Relaxed crystal structures

BaAl2Si2 (Cmcm), relaxed in r2SCAN:
{"group": "Cmcm", "cell": {"a": 4.324, "b": 10.794, "c": 10.267}, "sites": [["Ba", "4c", 0, 0.0856, 0.25], ["Al", "8f", 0, 0.3783, 0.0338], ["Si", "8f", 0, 0.2004, 0.6331]]}

BaAl2Si2 (P4/nmm), relaxed in r2SCAN:
{"group": "P4/nmm", "origin": 2, "cell": {"a": 4.691, "c": 10.008}, "sites": [["Ba", "2c", 0.25, 0.25, 0.7411], ["Al", "2a", 0.75, 0.25, 0], ["Si", "2c", 0.25, 0.25, 0.1225], ["Al", "2c", 0.25, 0.25, 0.387], ["Si", "2b", 0.75, 0.25, 0.5]]}

SrAl2Si2 (P4/nmm), relaxed in r2SCAN:
{"group": "P4/nmm", "origin": 2, "cell": {"a": 4.608, "c": 9.821}, "sites": [["Sr", "2c", 0.25, 0.25, 0.7402], ["Al", "2a", 0.75, 0.25, 0], ["Si", "2c", 0.25, 0.25, 0.1238], ["Al", "2c", 0.25, 0.25, 0.3847], ["Si", "2b", 0.75, 0.25, 0.5]]}

Ba3Al2Si3 (P-62m), relaxed in r2SCAN:
{"group": "P-62m", "cell": {"a": 7.826, "c": 4.61}, "sites": [["Ba", "3g", 0.7027, 0, 0.5], ["Al", "2c", "1/3", "2/3", 0], ["Si", "3f", 0.3693, 0, 0]]}

Sr3Al2Si3 (P-62m), relaxed in r2SCAN:
{"group": "P-62m", "cell": {"a": 7.636, "c": 4.318}, "sites": [["Sr", "3g", 0.6939, 0, 0.5], ["Al", "2c", "1/3", "2/3", 0], ["Si", "3f", 0.3569, 0, 0]]}

Ba3Al2Si3 (P-62c), relaxed in r2SCAN:
{"group": "P-62c", "cell": {"a": 7.81, "c": 9.595}, "sites": [["Ba", "6g", 0.6507, 0, 0], ["Al", "2b", 0, 0, 0.25], ["Al", "2c", "1/3", "2/3", 0.25], ["Si", "6h", 0.0263, 0.3324, 0.25]]}

CsAlSi (P4/nmm), relaxed in r2SCAN:
{"group": "P4/nmm", "origin": 2, "cell": {"a": 4.312, "c": 9.414}, "sites": [["Cs", "2c", 0.25, 0.25, 0.6555], ["Al", "2a", 0.75, 0.25, 0], ["Si", "2c", 0.25, 0.25, 0.1528]]}

La2Al2Si3 (R-3m), relaxed in r2SCAN:
{"group": "R-3m", "cell": {"a": 4.254, "c": 32.394}, "sites": [["La", "6c", 0, 0, 0.3885], ["Al", "6c", 0, 0, 0.1376], ["Si", "6c", 0, 0, 0.2166], ["Si", "3a", 0, 0, 0]]}
